Relaxed structures: ZnTe/MgS0.4375Te0.5625 on GaSb(110)

Each layer is strained to the substrate's lattice, and an alloy is one quasirandom cell.

A superlattice of the two layers (Mg32S14Te50Zn32), relaxed in r2SCAN:
128
Lattice="8.6394 0 0 0 12.218 0 0 0 34.3739" pbc="T T T"
Zn 0.021 0.062 1.143
Zn 4.298 6.202 1.116
Te 2.162 10.758 1.133
Zn 4.298 0.07 1.193
Te 2.166 4.659 1.166
Te 6.473 4.688 1.152
Zn 0.02 6.173 1.159
Te 6.477 10.8 1.21
Te 4.321 1.631 3.306
Te 8.638 1.63 3.271
Zn 2.161 3.142 3.322
Zn 6.479 3.156 3.295
Te 4.322 7.724 3.277
Te 8.638 7.722 3.294
Zn 2.159 9.233 3.288
Zn 6.481 9.247 3.335
Zn 0.001 0.095 5.423
Zn 4.318 0.084 5.442
Zn 4.318 6.199 5.435
Zn 8.637 6.198 5.448
Te 2.158 10.782 5.432
Te 2.158 4.677 5.466
Te 6.479 4.675 5.45
Te 6.481 10.784 5.474
Te 0.003 1.615 7.592
Te 4.316 1.618 7.591
Zn 2.159 3.145 7.619
Zn 6.48 3.135 7.592
Te 0 7.736 7.596
Te 4.318 7.735 7.593
Zn 2.159 9.261 7.594
Zn 6.48 9.258 7.633
Zn 4.312 0.084 9.734
Te 6.479 4.682 9.733
Zn 0 6.204 9.742
Zn 4.316 6.205 9.748
Zn 0.008 0.093 9.754
Te 2.158 4.68 9.772
Te 2.158 10.774 9.765
Te 6.481 10.791 9.78
Te 0.001 1.632 11.901
Te 4.318 1.637 11.865
Zn 2.159 3.158 11.939
Zn 6.48 3.158 11.883
Te 4.324 7.731 11.905
Te 8.634 7.729 11.897
Zn 2.158 9.243 11.932
Zn 6.48 9.263 11.942
Zn 0.019 0.103 14.048
Zn 4.3 0.114 13.998
Te 6.476 4.673 14.04
Zn 8.636 6.204 14.045
Te 2.162 4.68 14.105
Zn 4.32 6.219 14.064
Te 2.163 10.783 14.08
Te 6.476 10.807 14.087
Zn 6.479 3.066 16.134
Te 0.026 1.574 16.233
Te 4.293 1.573 16.175
Te 0.012 7.758 16.174
Te 4.304 7.751 16.223
Zn 2.159 3.18 16.289
Zn 2.151 9.299 16.284
Zn 6.486 9.28 16.255
S 6.509 10.557 18.244
Mg 4.317 11.784 18.164
S 2.131 4.549 18.254
Te 6.502 4.565 18.292
S 2.128 10.562 18.302
Mg 0.003 11.93 18.348
Mg 4.125 6.024 18.429
Mg 0.188 6.078 18.379
Mg 1.978 2.901 20.096
Mg 6.482 8.886 20.091
S 0.076 1.303 20.269
Te 4.264 1.349 20.254
Mg 6.677 2.697 20.327
S 0.064 7.68 20.259
S 4.257 7.677 20.273
Mg 2.159 9.082 20.324
Mg 0.008 6.276 22.277
Mg 4.309 6.253 22.282
Te 6.53 10.54 22.336
Mg 0.21 12.095 22.278
Te 2.141 4.532 22.353
Te 6.495 4.551 22.387
S 2.122 10.528 22.382
Mg 4.132 11.932 22.428
Mg 6.479 2.936 24.619
Mg 2.124 9.425 24.625
Te 0.066 1.31 24.668
Te 4.252 1.304 24.683
Te 0.059 7.63 24.68
Te 4.258 7.659 24.685
Mg 2.155 3.142 24.772
Mg 6.505 9.248 24.782
S 2.135 4.539 26.812
S 2.125 10.557 26.849
Mg 4.318 11.761 26.833
Te 6.499 4.544 26.859
Mg 0.191 6.058 26.948
S 6.513 10.553 26.851
Mg 0.006 11.907 26.943
Mg 4.124 6.027 26.954
Mg 1.976 2.896 28.657
Mg 6.483 8.874 28.669
S 0.071 1.304 28.835
S 0.062 7.672 28.823
S 4.259 7.67 28.811
Mg 2.157 9.073 28.85
Te 4.261 1.353 28.891
Mg 6.676 2.704 28.921
Mg 4.315 6.238 30.818
Te 2.128 4.56 30.87
Mg 8.633 6.292 30.863
S 2.125 10.53 30.91
Te 6.53 10.532 30.902
Mg 0.199 12.096 30.857
Te 6.499 4.561 30.974
Mg 4.144 11.929 31.075
Mg 2.13 9.347 33.086
Te 0.026 1.379 33.214
Mg 2.157 3.114 33.235
Te 4.27 7.613 33.243
Te 4.299 1.388 33.291
Mg 6.487 3.061 33.279
Te 0.034 7.599 33.304
Mg 6.484 9.215 33.32
